Relaxed surfaces of BiCd2AsO6 (Cmc21)

Miller indices refer to the conventional cell with roughly a = 8.8 Å, b = 12.2 Å, c = 5.5 Å. A slab's termination, or an adsorbate's site, needn't be the most stable one. Unless it was free, the lattice is the bulk crystal's, which may come from another functional.

A (010) slab (4 As, 4 Bi, 8 Cd and 24 O atoms), relaxed in r2SCAN with the first 14 atoms held:
40
Lattice="5.4621 0 0 0 8.6575 0 0 0 26.3508" pbc="T T F"
Bi 2.725 4.329 11.31
Cd 5.429 1.698 11.425
Cd 5.429 6.96 11.425
O 4.185 0 12.322
As 2.482 0 12.371
O 1.891 1.393 13.131
O 1.891 7.264 13.131
O 4.622 2.936 13.22
O 4.622 5.722 13.22
O 1.454 4.329 14.028
As 5.213 4.329 13.98
Cd 2.698 2.631 14.926
Cd 2.698 6.027 14.926
Bi 5.456 0 15.041
O 4.502 1.443 7.6
O 4.502 7.214 7.6
O 1.42 0 8.053
As 5.174 0 8.161
Cd 2.736 1.564 9.045
Bi 5.396 4.329 9.033
Cd 2.736 7.094 9.045
O 4.631 0 9.808
O 1.32 2.992 10.099
O 1.32 5.666 10.099
O 4.047 3.023 10.193
O 4.047 5.635 10.193
O 1.785 0 10.828
O 4.516 4.329 15.522
O 1.316 1.306 16.157
O 1.316 7.352 16.157
O 4.051 1.337 16.252
O 4.051 7.32 16.252
O 1.9 4.329 16.543
Bi 2.665 0 17.317
Cd 0.005 2.765 17.306
Cd 0.005 5.893 17.306
As 2.443 4.329 18.189
O 4.151 4.329 18.298
O 1.771 2.886 18.751
O 1.771 5.772 18.751

A (221) slab (8 As, 8 Bi, 16 Cd and 48 O atoms), relaxed in r2SCAN with the first 33 atoms held:
80
Lattice="7.3907 0 0 2.3199 12.9838 0 0 0 26.6477" pbc="T T F"
O 4.311 3.123 11.343
O 8.948 12.379 11.346
O 1.648 3.164 11.614
O 3.082 8.894 11.718
Cd 4.841 0.731 11.841
As 6.631 6.976 11.826
Cd 6.858 3.816 12.091
O 8.062 6.109 12.082
Bi 8.795 10.323 12.117
O 5.399 5.846 12.158
Bi 0.916 0.352 12.48
As 3.08 3.291 12.509
Cd 2.852 6.814 12.477
Cd 4.869 9.9 12.727
O 6.587 1.677 12.847
O 6.592 8.393 12.77
O 6.431 11.925 13.134
O 3.124 11.208 13.169
O 3.119 4.739 13.405
O 3.28 1.943 13.514
O 6.628 3.991 14.298
O 4.311 7.719 14.295
O 1.648 7.759 14.566
O 0.762 0.506 14.67
Cd 4.841 5.327 14.793
As 6.631 11.572 14.778
Cd 6.858 8.412 15.043
O 8.062 10.705 15.034
Bi 6.475 1.935 15.069
O 5.399 10.442 15.11
Bi 0.916 4.948 15.432
Cd 2.852 11.41 15.429
As 3.08 7.887 15.461
O 7.115 3.31 7.379
O 1.512 7.756 8.532
O 6.764 11.338 8.491
O 3.033 4.246 8.723
As 6.819 2.543 8.79
O 3.93 11.513 8.837
O 5.51 1.461 9.021
Cd 7.229 9.18 9.128
Bi 1.473 5.612 9.175
Cd 9.187 12.432 9.156
O 0.716 1.517 9.333
Cd 2.867 2.185 9.34
Bi 3.202 8.698 9.498
As 5.452 11.645 9.529
O 6.633 3.891 9.934
Cd 4.734 5 9.9
O 9.041 10.151 9.914
O 6.407 7.361 10.194
O 3.256 0.182 10.34
O 3.112 6.493 10.274
O 5.664 10.367 10.658
Cd 2.579 1.467 15.629
O 4.302 -0.001 15.722
O 0.855 2.829 16.046
O 6.632 6.283 15.954
O 4.155 3.575 16.12
O 3.33 6.521 16.439
O 3.116 9.305 16.41
O 4.3 12.428 17.194
O 6.541 8.698 17.262
O 9.023 12.293 17.396
Cd 4.942 10.217 17.651
As 4.28 3.205 17.768
O 8.087 4.895 17.787
Cd 4.592 0.145 18.024
O 3.077 2.009 18.009
O 5.7 2.314 18.075
Bi 6.65 6.598 18.1
Bi 8.279 9.818 18.079
Cd 0.636 2.695 18.252
As 3.047 12.432 18.373
Cd 2.553 5.987 18.456
O 8.465 7.514 18.739
O 6.722 11.077 18.695
O 4.135 4.565 18.765
O 3.227 10.919 19.113
O 0.66 0.815 19.329
